Relaxed point defects in BiMgO3 (R3)

Each is one defect in a periodic cell, named by the atoms that it adds and removes. Nearby atoms may have rearranged, and its site needn't be the most stable one. Unless it was free, the lattice is the bulk crystal's, which may come from another functional.

One interstitial Bi atom (Bi13Mg12O36, charge -1), relaxed in r2SCAN:
61
Lattice="5.542 -6.3994 -4.7386 -2.771 7.9992 -4.7386 5.542 6.3994 4.7386" pbc="T T T"
O 4.59 -1.802 -6.675
O 4.83 1.835 -6.454
O 4.88 4.746 -6.546
O 1.724 3.855 -6.038
Bi 0.1 6.34 -5.708
Bi 2.629 1.727 -5.586
Bi 5.613 6.393 -5.51
Bi 2.679 -1.45 -4.688
Bi 5.506 3.079 -4.74
Bi -2.527 7.888 -4.647
Bi 2.709 7.895 -4.606
O 6.684 1.221 -4.158
O 0.514 7.901 -4.158
O 3.948 -3.566 -4.073
O 6.547 5.18 -4.06
O 4.037 6.095 -4.06
O 6.116 7.916 -4.115
O 6.021 -1.694 -4.048
O 3.62 0.381 -3.964
O 1.089 1.521 -3.964
O 3.424 3.029 -3.964
Bi -0.077 3.478 -3.974
O 6.565 -4.363 -3.947
O 1.082 5.355 -3.933
O -1.521 6.1 -3.946
Mg 2.827 4.771 -3.164
Mg 5.453 0.036 -3.108
Mg 8.242 4.768 -3.12
Mg 0.069 9.576 -3.142
Mg 8.194 1.518 -2.875
Mg 2.692 1.61 -2.552
Mg 0.036 6.505 -2.596
Mg 5.537 6.151 -2.538
Bi 5.608 9.58 -2.501
Mg 5.728 -3.023 -2.437
O 1.787 9.461 -1.908
O 1.793 3.358 -1.793
O 1.496 0.157 -1.671
O 4.725 1.47 -1.7
O 7.465 3.084 -1.722
O 4.409 4.66 -1.704
O 7.374 5.923 -1.656
O 2.03 6.238 -1.73
O 4.674 7.768 -1.672
O 5.058 -1.278 -1.627
O 7.417 0.134 -1.627
O 4.32 10.782 -1.346
Bi 2.787 7.982 -0.864
Bi 5.546 3.158 -0.775
Bi -0.001 3.165 -0.695
Mg 8.359 1.585 -0.469
Bi 2.746 4.804 0.041
O 6.72 2.043 0.658
O 4.06 2.974 0.731
O 3.717 6.705 0.681
O 3.169 9.399 0.667
O 6.135 4.704 0.757
Mg 5.5 6.485 1.662
Mg 5.49 3.225 2.24
O 4.722 4.984 3.036
O 4.484 7.977 3.023

One interstitial Bi atom (Bi13Mg12O36, charge -3), loosely relaxed in r2SCAN:
61
Lattice="5.542 -6.3994 -4.7386 -2.771 7.9992 -4.7386 5.542 6.3994 4.7386" pbc="T T T"
O 4.621 -1.841 -6.712
O 4.743 4.807 -6.493
O 4.803 1.793 -6.423
O 1.676 3.841 -6.161
Bi 0.044 6.252 -5.655
Bi 2.606 1.738 -5.541
Bi 5.55 6.397 -5.466
Bi 5.611 3.025 -4.757
Bi 2.637 7.959 -4.682
Bi 2.688 -1.48 -4.626
Bi -2.552 7.889 -4.59
O 3.976 -3.619 -4.16
O 6.717 1.169 -4.249
O 6.091 7.998 -4.176
O 5.958 -1.701 -4.061
O 0.526 7.866 -4.075
O 3.633 0.357 -3.966
O 3.375 3.057 -3.974
Bi -0.115 3.3 -4.016
O 1.035 5.257 -3.968
O 6.541 5.252 -3.999
O 6.557 -4.387 -3.911
O -1.529 6.094 -3.943
O 4.012 6.224 -3.932
O 1.166 1.442 -3.829
Mg 5.471 0.044 -3.14
Mg 8.265 4.71 -3.097
Mg 2.796 4.776 -3.127
Mg 0.042 9.614 -3.101
Mg 8.215 1.496 -3.02
Bi 5.575 9.6 -2.586
Mg 5.681 -3.008 -2.484
Mg 2.727 1.586 -2.523
Mg 0.058 6.414 -2.547
Mg 5.618 6.19 -2.443
O 7.485 3.057 -1.791
O 7.428 0.119 -1.717
O 4.694 1.45 -1.741
O 1.866 3.284 -1.745
O 4.402 4.74 -1.684
O 1.958 6.053 -1.694
O 1.503 9.763 -1.723
O 5.017 -1.28 -1.645
O 1.493 0.13 -1.574
O 7.457 5.857 -1.617
O 5.311 7.873 -1.407
O 4.236 10.75 -1.398
Bi 2.901 8.07 -1.13
Bi 5.519 3.185 -0.806
Bi 0.052 3.148 -0.731
Mg 8.352 1.608 -0.588
Bi 2.711 4.941 0.048
O 6.718 2.04 0.584
O 3.814 6.742 0.589
O 3.183 9.428 0.641
O 4.042 2.961 0.691
O 6.152 4.715 0.836
Mg 5.493 6.463 1.707
Mg 5.367 3.29 2.259
O 4.514 7.978 2.944
O 4.661 5.02 3.075

One interstitial O atom (Bi12Mg12O37, charge +2), loosely relaxed in r2SCAN:
61
Lattice="5.542 -6.3994 -4.7386 -2.771 7.9992 -4.7386 5.542 6.3994 4.7386" pbc="T T T"
O 3.304 2.618 -7.468
O 4.427 -1.562 -6.458
O 4.805 4.606 -6.447
O 1.388 3.279 -6.259
O 5.069 1.593 -6.099
Bi 2.849 1.651 -5.671
Bi -0.089 6.414 -5.543
Bi 5.533 6.436 -5.54
Bi 5.598 3.218 -4.873
Bi 5.566 -6.254 -4.7
Bi 2.773 -1.586 -4.636
O 3.615 3.152 -4.164
O 4.125 -3.585 -4.072
O 1.13 1.636 -4.062
O 6.461 4.945 -4.059
O 3.996 6.192 -4.082
O 6.111 -1.741 -4.034
O 3.586 0.457 -4.028
O 0.828 5.007 -4.041
O -1.629 6.254 -4.032
O 6.163 7.742 -3.954
O 0.548 7.77 -4.017
O 6.745 1.677 -3.935
Mg 5.484 0.042 -3.174
Mg 2.821 4.818 -3.188
Mg -0.108 9.526 -3.232
Mg 5.56 9.572 -3.194
Mg 8.337 4.835 -3.085
Mg 5.462 -3.271 -2.525
Mg 2.721 1.644 -2.495
Mg 8.325 1.638 -2.478
Mg 0.045 6.369 -2.523
Mg 5.538 6.362 -2.5
O 1.689 -0.113 -1.905
O 1.9 3.553 -1.912
O 4.748 1.489 -1.754
O 2.012 6.29 -1.787
O 4.576 -1.456 -1.732
O 7.182 -0.026 -1.734
O 7.494 3.407 -1.71
O 4.477 4.74 -1.748
O 4.668 8.191 -1.663
O 4.645 11.047 -1.665
O 7.498 6.238 -1.65
O 1.704 9.575 -1.645
Bi -0.004 3.263 -0.898
Bi 5.588 3.209 -0.816
Bi 2.765 7.94 -0.788
Bi 5.492 9.629 -0.065
Bi 5.505 0.04 0.002
O 1.378 2.017 0.048
Bi 2.776 4.656 0.006
O 6.569 1.979 0.669
O 4.051 2.874 0.679
O 6.108 4.699 0.668
O 3.611 6.771 0.718
O 3.544 9.517 0.672
Mg 5.487 6.446 1.582
Mg 5.505 3.217 2.155
O 4.539 4.927 2.894
O 4.736 7.994 2.852

One interstitial O atom (Bi12Mg12O37, charge +4), loosely relaxed in r2SCAN:
61
Lattice="5.542 -6.3994 -4.7386 -2.771 7.9992 -4.7386 5.542 6.3994 4.7386" pbc="T T T"
O 5.116 5.047 -6.89
O 4.341 -1.694 -6.481
O 4.675 1.693 -6.468
O 1.572 3.109 -6.488
O 4.11 4.379 -6.043
Bi 2.762 1.619 -5.567
Bi -0.013 6.309 -5.559
Bi 5.668 6.57 -5.485
Bi -2.683 8.033 -4.677
Bi 5.565 3.143 -4.648
O 3.771 -3.268 -4.077
O 6.017 -1.771 -4.1
O 3.62 0.098 -4.106
O 1.221 1.296 -4.101
O 0.975 5.136 -4.095
O 3.876 6.387 -4.077
O 0.825 7.869 -4.092
O 6.48 -4.393 -4.01
O 6.739 1.28 -4.047
O 3.379 2.89 -3.975
O 6.419 5.231 -4.042
O -1.472 6.208 -4.013
O 6.17 7.926 -3.981
Mg 5.48 -0.06 -3.258
Mg 8.297 4.822 -3.293
Mg 2.757 4.764 -3.183
Mg 0.069 9.58 -3.175
Mg 5.442 9.583 -3.114
Mg 5.385 -3.213 -2.58
Mg 8.315 1.597 -2.594
Mg 2.685 1.538 -2.55
Mg 0.038 6.353 -2.534
Mg 5.507 6.432 -2.501
O 1.847 3.34 -1.783
O 4.446 4.73 -1.777
O 4.685 -1.389 -1.716
O 1.71 -0.072 -1.672
O 7.143 -0.008 -1.688
O 4.737 1.367 -1.737
O 7.421 3.382 -1.717
O 1.97 6.213 -1.731
O 7.54 6.189 -1.723
O 4.626 8.16 -1.702
O 1.609 9.529 -1.709
O 4.686 11.014 -1.736
Bi 0.006 3.182 -0.818
Bi 5.494 3.173 -0.838
Bi 2.732 7.956 -0.811
Bi 5.531 -0.051 -0.178
Bi 8.308 4.779 -0.201
Bi 2.704 4.815 0.044
Bi 5.499 9.509 0.06
O 6.387 1.706 0.623
O 4.08 3.025 0.68
O 6.385 4.573 0.655
O 3.743 6.73 0.7
O 3.265 9.434 0.675
Mg 5.567 6.351 1.581
Mg 5.496 3.147 2.257
O 4.758 5.009 2.992
O 4.738 7.882 3.021

One interstitial O atom (Bi12Mg12O37, charge -2), loosely relaxed in r2SCAN:
61
Lattice="5.542 -6.3994 -4.7386 -2.771 7.9992 -4.7386 5.542 6.3994 4.7386" pbc="T T T"
O 4.497 -1.666 -6.474
O 4.723 4.666 -6.536
O 4.69 1.839 -6.445
O 1.7 3.56 -6.086
Bi 2.681 1.64 -5.689
Bi 5.519 6.397 -5.643
Bi -0.042 6.462 -5.511
Bi 5.536 3.201 -4.707
Bi 8.165 8.003 -4.677
Bi 0.037 3.309 -4.603
Bi 2.801 -1.565 -4.528
O 6.706 1.338 -4.169
O 4.082 -3.579 -4.051
O 6.096 -1.778 -4.086
O 3.748 0.414 -4.148
O 1.234 1.403 -4.133
O 6.612 5.416 -4.069
O 4.05 6.198 -4.056
O 0.637 7.904 -4.068
O 3.422 3.047 -4.039
O 0.981 5.264 -3.979
O -1.543 6.26 -3.95
Mg 5.501 -0.005 -3.245
Mg 2.823 4.82 -3.172
Mg 0.009 9.603 -3.177
Mg 8.32 4.806 -3.064
Mg 5.632 9.504 -3.147
O 7.128 7.953 -2.77
Mg 2.816 1.619 -2.651
Mg 5.505 -3.156 -2.548
Mg 8.297 1.53 -2.536
Mg 0.03 6.431 -2.52
Mg 5.68 6.39 -2.49
O 7.09 -0.229 -2.022
O 1.783 -0.066 -1.916
O 4.578 -1.397 -1.792
O 4.777 1.514 -1.807
O 7.414 3.257 -1.774
O 1.906 3.393 -1.771
O 4.498 4.764 -1.76
O 2.031 6.319 -1.754
O 4.681 8.184 -1.782
O 1.68 9.557 -1.817
O 4.698 11.132 -1.682
O 7.598 5.953 -1.472
Bi 0.011 3.167 -0.816
Bi 5.573 3.212 -0.806
Bi 2.799 8.066 -0.822
Bi 5.598 0.023 -0.064
O 8.652 0.28 -0.085
Bi 2.776 4.831 0.033
O 3.977 2.957 0.61
O 0.994 1.887 0.662
O 6.503 2.003 0.729
O 6.107 4.685 0.67
O 3.755 6.82 0.65
O 3.224 9.509 0.656
Mg 5.558 6.434 1.564
Mg 5.531 3.205 2.148
O 4.55 4.911 2.777
O 4.825 8.015 2.753

One interstitial O atom (Bi12Mg12O37, charge -4), loosely relaxed in r2SCAN:
61
Lattice="5.542 -6.3994 -4.7386 -2.771 7.9992 -4.7386 5.542 6.3994 4.7386" pbc="T T T"
Bi 2.725 1.647 -9.316
O 4.41 -1.59 -6.378
O 4.998 1.868 -6.422
O 1.421 3.412 -6.418
O 4.289 4.585 -5.99
Bi 2.777 1.599 -5.806
Bi 5.556 6.291 -5.652
Bi -0.05 6.413 -5.516
Bi 0.159 3.127 -4.594
Bi 5.361 3.118 -4.583
O 3.803 0.328 -4.169
O 6.534 5.177 -4.176
O 1.218 1.225 -4.106
O 6.838 1.297 -4.094
O 0.545 7.866 -4.076
O 3.992 -3.334 -4.035
O 6.241 -1.69 -4.017
O 3.204 3.029 -4.024
O 0.99 5.24 -4.05
O 3.983 6.347 -3.998
O 6.146 7.887 -4.01
O 6.551 -4.279 -3.938
O -1.571 6.188 -3.946
Mg 5.573 -0.012 -3.229
Mg 2.793 4.857 -3.172
Mg 8.287 4.752 -3.14
Mg 0.09 9.696 -3.117
Mg 5.497 9.69 -3.086
Mg 2.801 1.573 -2.67
Mg 8.34 1.562 -2.589
Mg 5.552 6.383 -2.618
Mg 5.451 -3.162 -2.465
Mg 0.069 6.485 -2.536
O 4.933 1.523 -2.116
O 4.561 4.672 -1.999
O 1.677 3.366 -1.95
O 2.034 6.372 -1.858
O 4.617 -1.381 -1.755
O 1.781 -0.025 -1.818
O 7.475 3.257 -1.788
O 7.375 5.976 -1.753
O 1.847 9.598 -1.847
O 4.613 11.233 -1.794
O 7.263 -0.073 -1.733
O 4.705 8.178 -1.681
Bi 5.568 3.155 -0.932
Bi 2.778 8.034 -0.808
Bi 0 3.255 -0.73
Bi 5.542 0.028 -0.014
O 3.787 2.561 -0.043
Bi 8.201 4.916 0.049
Bi 2.915 4.708 0.095
O 5.765 4.631 0.641
O 6.52 2.029 0.673
O 3.768 6.756 0.74
O 3.373 9.454 0.694
Mg 5.543 6.426 1.667
O 3.376 3.765 2.013
Mg 5.468 3.338 2.225
O 4.736 7.94 3.058
O 4.876 5.232 3.239

One interstitial O atom (Bi12Mg12O37, charge +3, atomic moments summing to 0.9 μB), loosely relaxed in r2SCAN:
61
Lattice="5.542 -6.3994 -4.7386 -2.771 7.9992 -4.7386 5.542 6.3994 4.7386" pbc="T T T"
O 5.141 5.032 -6.901
O 4.34 -1.685 -6.474
O 4.649 1.682 -6.461
O 1.567 3.122 -6.486
O 4.112 4.364 -6.084
Bi 2.747 1.627 -5.563
Bi -0.011 6.334 -5.557
Bi 5.664 6.56 -5.488
Bi 5.567 3.146 -4.653
Bi -2.681 8.012 -4.689
O 3.778 -3.255 -4.082
O 6.02 -1.759 -4.099
O 3.618 0.099 -4.102
O 1.218 1.317 -4.102
O 6.732 1.275 -4.05
O 0.988 5.142 -4.09
O 6.474 5.216 -4.065
O 3.98 6.258 -4.059
O 0.646 7.853 -4.069
O 6.452 -4.389 -4.009
O 3.376 2.898 -3.98
O -1.502 6.159 -4.034
O 6.179 7.927 -3.983
Mg 8.298 4.8 -3.281
Mg 5.486 -0.059 -3.188
Mg 2.773 4.752 -3.182
Mg 0.033 9.582 -3.174
Mg 5.46 9.597 -3.12
Mg 5.364 -3.192 -2.577
Mg 8.31 1.574 -2.586
Mg 0.025 6.37 -2.56
Mg 2.704 1.543 -2.544
Mg 5.507 6.409 -2.52
O 4.727 1.399 -1.767
O 1.851 3.341 -1.776
O 4.465 4.712 -1.762
O 1.978 6.223 -1.756
O 4.657 -1.409 -1.728
O 1.693 -0.065 -1.701
O 7.18 -0.018 -1.69
O 7.432 3.395 -1.722
O 7.532 6.194 -1.719
O 4.612 8.158 -1.728
O 1.614 9.508 -1.728
O 4.7 11.027 -1.729
Bi 5.501 3.138 -0.83
Bi 0.008 3.182 -0.815
Bi 2.731 7.951 -0.808
Bi 8.291 4.783 -0.193
Bi 5.526 -0.053 -0.045
Bi 2.72 4.801 0.049
Bi 5.497 9.545 0.05
O 6.371 4.618 0.642
O 6.45 1.845 0.651
O 4.068 3.011 0.678
O 3.754 6.733 0.694
O 3.26 9.422 0.679
Mg 5.573 6.366 1.583
Mg 5.517 3.141 2.232
O 4.757 5.013 2.983
O 4.735 7.891 3.015

One interstitial O atom (Bi12Mg12O37, charge +1, atomic moments summing to 0.9 μB), loosely relaxed in r2SCAN:
61
Lattice="5.542 -6.3994 -4.7386 -2.771 7.9992 -4.7386 5.542 6.3994 4.7386" pbc="T T T"
O 3.291 2.646 -7.471
O 4.773 4.643 -6.463
O 4.429 -1.575 -6.443
O 1.374 3.268 -6.258
O 5.041 1.577 -6.09
Bi 2.876 1.663 -5.669
Bi -0.086 6.419 -5.533
Bi 5.554 6.414 -5.543
Bi 5.56 -6.26 -4.685
Bi 5.584 3.214 -4.733
Bi 2.777 -1.567 -4.636
O 1.094 1.601 -4.057
O 3.443 3.114 -4.145
O 3.986 6.183 -4.08
O 4.137 -3.569 -4.048
O 6.126 -1.759 -4.026
O 3.598 0.433 -4.015
O 0.812 5 -4.042
O 6.541 5.122 -4.044
O -1.605 6.266 -4.006
O 0.567 7.772 -4.014
O 6.129 7.803 -3.98
O 6.807 1.529 -3.943
Mg 5.504 0.025 -3.177
Mg 2.783 4.821 -3.198
Mg -0.104 9.531 -3.178
Mg 5.558 9.595 -3.185
Mg 8.348 4.852 -3.085
Mg 5.487 -3.258 -2.497
Mg 8.326 1.612 -2.501
Mg 2.709 1.662 -2.518
Mg 0.031 6.377 -2.51
Mg 5.553 6.375 -2.533
O 1.698 -0.131 -1.923
O 1.875 3.569 -1.905
O 4.759 1.502 -1.781
O 7.475 3.401 -1.754
O 4.485 4.726 -1.784
O 2.008 6.278 -1.799
O 4.59 -1.46 -1.714
O 7.194 -0.043 -1.726
O 4.656 8.2 -1.679
O 1.708 9.564 -1.668
O 4.642 11.059 -1.664
O 7.512 6.261 -1.636
Bi 0.004 3.249 -0.88
Bi 5.587 3.207 -0.823
Bi 2.744 7.946 -0.805
Bi 5.483 9.605 -0.062
Bi 5.531 0.036 0.001
O 1.403 1.967 0.006
Bi 2.785 4.674 0.002
O 6.105 4.703 0.648
O 6.578 1.999 0.664
O 4.048 2.88 0.669
O 3.669 6.768 0.672
O 3.537 9.52 0.677
Mg 5.487 6.435 1.586
Mg 5.499 3.207 2.154
O 4.546 4.935 2.86
O 4.719 7.985 2.871

One interstitial O atom (Bi12Mg12O37, charge -1, atomic moments summing to 0.9 μB), loosely relaxed in r2SCAN:
61
Lattice="5.542 -6.3994 -4.7386 -2.771 7.9992 -4.7386 5.542 6.3994 4.7386" pbc="T T T"
O 4.465 -1.66 -6.453
O 4.734 4.678 -6.534
O 4.672 1.832 -6.439
O 1.694 3.575 -6.114
Bi 2.662 1.669 -5.706
Bi 5.532 6.41 -5.645
Bi -0.049 6.457 -5.517
Bi 2.819 -1.592 -4.661
Bi 5.553 3.209 -4.718
Bi 8.179 7.982 -4.696
Bi 0.022 3.309 -4.616
O 6.708 1.338 -4.153
O 1.239 1.396 -4.152
O 6.09 -1.771 -4.098
O 3.724 0.323 -4.143
O 3.427 3.001 -4.05
O 6.61 5.414 -4.079
O 0.602 7.915 -4.068
O 6.446 -4.47 -4.031
O 3.985 -3.447 -4.048
O 0.981 5.268 -3.979
O -1.545 6.239 -3.957
O 4.068 6.198 -4.049
Mg 5.501 -0.011 -3.234
Mg 2.828 4.806 -3.179
Mg -0.011 9.623 -3.177
Mg 8.315 4.808 -3.117
Mg 5.602 9.505 -3.148
O 7.113 7.943 -2.786
Mg 2.808 1.593 -2.654
Mg 5.512 -3.118 -2.529
Mg 8.313 1.515 -2.504
Mg 5.659 6.385 -2.495
Mg 0.03 6.452 -2.53
O 7.082 -0.241 -2.01
O 1.765 -0.052 -1.885
O 4.575 -1.391 -1.782
O 4.772 1.5 -1.812
O 1.932 3.386 -1.776
O 2.039 6.312 -1.752
O 4.677 8.183 -1.772
O 1.67 9.547 -1.802
O 7.449 3.273 -1.726
O 4.514 4.753 -1.736
O 4.693 11.114 -1.668
O 7.587 5.962 -1.511
Bi 0.049 3.188 -0.834
Bi 5.571 3.179 -0.802
Bi 2.799 8.058 -0.81
O 8.684 0.322 -0.124
Bi 5.571 -0.008 -0.049
Bi 2.79 4.855 0.037
O 3.995 2.987 0.632
O 6.49 1.975 0.728
O 6.22 4.661 0.684
O 3.775 6.812 0.671
O 3.23 9.497 0.667
Mg 5.592 6.429 1.566
Mg 5.542 3.187 2.17
O 4.586 4.922 2.789
O 4.845 8.036 2.77

One interstitial O atom (Bi12Mg12O37, charge -5, atomic moments summing to 0.9 μB), loosely relaxed in r2SCAN:
61
Lattice="5.542 -6.3994 -4.7386 -2.771 7.9992 -4.7386 5.542 6.3994 4.7386" pbc="T T T"
Bi 2.706 1.614 -9.318
O 4.407 -1.599 -6.367
O 4.989 1.847 -6.426
O 1.412 3.457 -6.37
O 4.292 4.519 -6.048
Bi 2.771 1.625 -5.821
Bi 5.566 6.269 -5.73
Bi -0.05 6.429 -5.51
Bi 2.825 7.999 -4.735
Bi 5.342 3.128 -4.566
Bi 0.182 3.14 -4.547
O 3.815 0.348 -4.203
O 1.219 1.215 -4.109
O 6.843 1.321 -4.115
O 6.538 5.149 -4.141
O 0.527 7.86 -4.064
O 3.986 -3.321 -4.013
O 6.249 -1.691 -3.998
O 3.161 3.061 -4.034
O 0.987 5.255 -4.039
O 6.532 -4.292 -3.943
O -1.573 6.166 -3.928
O 3.933 6.348 -3.934
O 6.206 7.945 -3.869
Mg 5.587 0.014 -3.227
Mg 8.273 4.738 -3.131
Mg 2.775 4.874 -3.145
Mg 0.086 9.684 -3.124
Mg 5.509 9.703 -3.045
Mg 2.821 1.606 -2.667
Mg 8.316 1.57 -2.583
Mg 5.569 6.375 -2.647
Mg 5.446 -3.157 -2.454
Mg 0.057 6.481 -2.531
O 4.922 1.64 -2.275
O 1.625 3.363 -1.979
O 4.559 4.681 -1.988
O 1.851 -0.027 -1.884
O 1.867 9.578 -1.858
O 7.487 3.268 -1.76
O 2.004 6.354 -1.824
O 4.625 11.235 -1.782
O 4.623 -1.372 -1.749
O 7.146 0.063 -1.734
O 7.388 5.981 -1.736
O 4.709 8.175 -1.65
Bi 5.562 3.132 -0.948
Bi 2.787 8.025 -0.805
Bi -0.018 3.247 -0.715
O 3.738 2.495 -0.166
Bi 2.924 4.682 0.076
Bi 8.18 4.94 0.065
O 5.769 4.62 0.613
O 6.519 2.031 0.69
O 3.381 9.441 0.711
O 3.751 6.719 0.772
Mg 5.553 6.415 1.67
O 3.445 3.682 1.935
Mg 5.495 3.338 2.233
O 4.716 7.927 3.067
O 4.994 5.183 3.201

Mg in place of one Bi atom (Bi11Mg13O36, charge +1), loosely relaxed in r2SCAN:
60
Lattice="5.542 -6.3994 -4.7386 -2.771 7.9992 -4.7386 5.542 6.3994 4.7386" pbc="T T T"
Bi 2.83 1.61 -9.407
O 4.408 -1.607 -6.477
O 4.646 1.839 -6.483
O 1.636 3.146 -6.532
O 4.751 4.648 -6.484
Mg 2.734 1.589 -5.619
Bi -0.016 6.356 -5.546
Bi 5.541 6.394 -5.538
Bi 5.415 3.108 -4.969
Bi 0.218 3.129 -4.79
Bi 2.735 7.937 -4.671
O 6.401 4.855 -4.157
O 3.811 -3.159 -4.134
O 6.122 -1.709 -4.058
O 3.681 0.169 -4.096
O 1.285 1.381 -4.093
O 6.573 1.547 -4.068
O 3.554 3.024 -4.062
O -1.561 6.139 -4.054
O 0.525 7.866 -4.08
O 6.439 -4.347 -4.029
O 1.036 5.192 -4.041
O 4.032 6.14 -4.049
O 6.165 7.761 -4.017
Mg 8.281 4.748 -3.253
Mg 2.842 4.761 -3.157
Mg -0.017 9.613 -3.242
Mg 5.472 -0.03 -3.13
Mg 5.545 9.652 -3.143
Mg 2.767 1.537 -2.693
Mg -0.007 6.467 -2.561
Mg 5.473 -3.218 -2.506
Mg 8.362 1.611 -2.5
Mg 5.54 6.396 -2.491
O 7.221 -0.057 -1.758
O 1.89 3.388 -1.787
O 7.547 6.193 -1.792
O 4.629 8.16 -1.767
O 4.701 11.111 -1.79
O 4.676 -1.439 -1.694
O 1.666 -0.054 -1.712
O 4.723 1.43 -1.739
O 7.488 3.381 -1.702
O 4.481 4.753 -1.679
O 1.992 6.342 -1.699
O 1.622 9.562 -1.715
Bi 5.553 3.145 -0.823
Bi 0.012 3.262 -0.809
Bi 2.799 8.05 -0.759
Bi 8.279 4.942 -0.217
Bi 2.78 4.825 0.03
O 6.329 4.708 0.625
O 6.51 1.957 0.669
O 4.056 3.02 0.714
O 3.371 9.413 0.722
O 3.691 6.777 0.754
Mg 5.605 6.481 1.591
Mg 5.567 3.214 2.183
O 4.664 4.968 3.003
O 4.746 7.918 3.065

Mg in place of one Bi atom (Bi11Mg13O36, charge +3), loosely relaxed in r2SCAN:
60
Lattice="5.542 -6.3994 -4.7386 -2.771 7.9992 -4.7386 5.542 6.3994 4.7386" pbc="T T T"
O 4.384 -1.691 -6.455
O 1.647 3.198 -6.474
O 4.807 4.758 -6.454
O 4.675 1.779 -6.445
Bi 2.751 1.636 -5.584
Bi -0.124 6.435 -5.528
Bi 5.699 6.486 -5.537
Bi 5.574 3.202 -4.733
O 3.775 -3.25 -4.079
O 3.654 0.113 -4.129
O 1.244 1.333 -4.105
O 6.772 1.33 -4.059
O 3.887 6.384 -4.061
O 0.84 7.918 -4.083
O 6.39 7.87 -4.087
O 6.337 -4.609 -4.01
O 6.084 -1.837 -4.041
O 3.368 2.987 -4.036
O 0.871 5.215 -4.045
O 6.434 5.2 -4.014
O -1.615 6.495 -4.027
Mg 5.524 -0.06 -3.266
Mg 8.328 4.946 -3.338
Mg 2.714 4.807 -3.159
Mg 5.566 9.532 -3.184
Mg -0.035 9.603 -3.191
Mg 2.694 1.576 -2.561
Mg 8.35 1.625 -2.601
Mg 5.549 6.442 -2.554
Mg 5.587 -3.207 -2.509
Mg -0.004 6.423 -2.537
O 4.751 1.381 -1.758
O 4.45 4.744 -1.763
O 4.683 8.184 -1.754
O 4.667 -1.391 -1.673
O 7.166 -0.05 -1.708
O 1.658 0.02 -1.694
O 1.863 3.352 -1.734
O 7.43 3.384 -1.719
O 7.547 6.196 -1.711
O 1.97 6.251 -1.72
O 1.66 9.54 -1.732
O 4.7 11.058 -1.702
Bi 0.008 3.075 -0.76
Bi 5.506 3.173 -0.836
Bi 2.784 7.995 -0.823
Bi 5.545 -0.061 -0.187
Bi 8.328 4.775 -0.219
Bi 2.733 4.846 0.023
Bi 5.521 9.596 0.028
O 6.426 1.701 0.603
O 6.4 4.575 0.649
O 4.059 3.021 0.68
O 3.78 6.777 0.668
O 3.31 9.505 0.661
Mg 5.583 6.39 1.628
Mg 5.529 3.15 2.229
O 4.763 4.96 2.954
O 4.714 7.848 3.01
Mg 5.566 6.445 4.601

Mg in place of one Bi atom (Bi11Mg13O36, charge -1), loosely relaxed in r2SCAN:
60
Lattice="5.542 -6.3994 -4.7386 -2.771 7.9992 -4.7386 5.542 6.3994 4.7386" pbc="T T T"
O 4.453 -1.695 -6.492
O 4.654 1.786 -6.477
O 1.645 3.167 -6.47
O 4.766 4.7 -6.494
Bi 2.759 1.608 -5.578
Bi 5.638 6.432 -5.532
Bi -0.12 6.48 -5.513
Bi 2.776 -1.603 -4.727
Bi 0.011 3.228 -4.721
Bi 5.532 3.203 -4.72
Bi 2.754 7.963 -4.745
O 6.363 -4.655 -4.084
O 3.952 -3.424 -4.051
O 3.776 0.399 -4.094
O 1.233 1.347 -4.086
O 6.785 1.331 -4.083
O 3.299 3.088 -4.085
O 6.509 5.138 -4.054
O 4.036 6.197 -4.056
O -1.689 6.408 -4.069
O 6.366 7.841 -4.1
O 6.108 -1.821 -4.041
O 0.905 5.214 -4.042
O 0.594 7.873 -4.04
Mg 5.551 -0.027 -3.181
Mg 2.756 4.827 -3.171
Mg 8.321 4.887 -3.201
Mg 5.595 9.528 -3.216
Mg -0.102 9.571 -3.203
Mg 5.507 -3.221 -2.563
Mg 2.763 1.601 -2.594
Mg 8.321 1.606 -2.595
Mg -0.038 6.423 -2.568
Mg 5.582 6.399 -2.591
O 4.574 -1.415 -1.752
O 7.254 -0.077 -1.776
O 1.643 0.008 -1.767
O 4.759 1.493 -1.8
O 7.415 3.371 -1.76
O 4.446 4.725 -1.77
O 1.985 6.29 -1.778
O 4.664 8.173 -1.806
O 1.671 9.531 -1.763
O 1.865 3.358 -1.735
O 7.52 6.27 -1.743
O 4.72 11.104 -1.713
Bi -0.019 3.083 -0.785
Bi 5.543 3.188 -0.811
Bi 2.783 8.005 -0.828
Bi 2.756 4.8 0.008
O 3.78 6.799 0.636
O 6.53 1.959 0.675
O 3.956 2.932 0.651
O 6.088 4.642 0.672
O 3.322 9.5 0.652
Mg 5.543 6.399 1.602
Mg 5.53 3.188 2.163
O 4.705 4.96 2.966
O 4.708 7.832 2.976
Mg 5.522 6.399 4.565
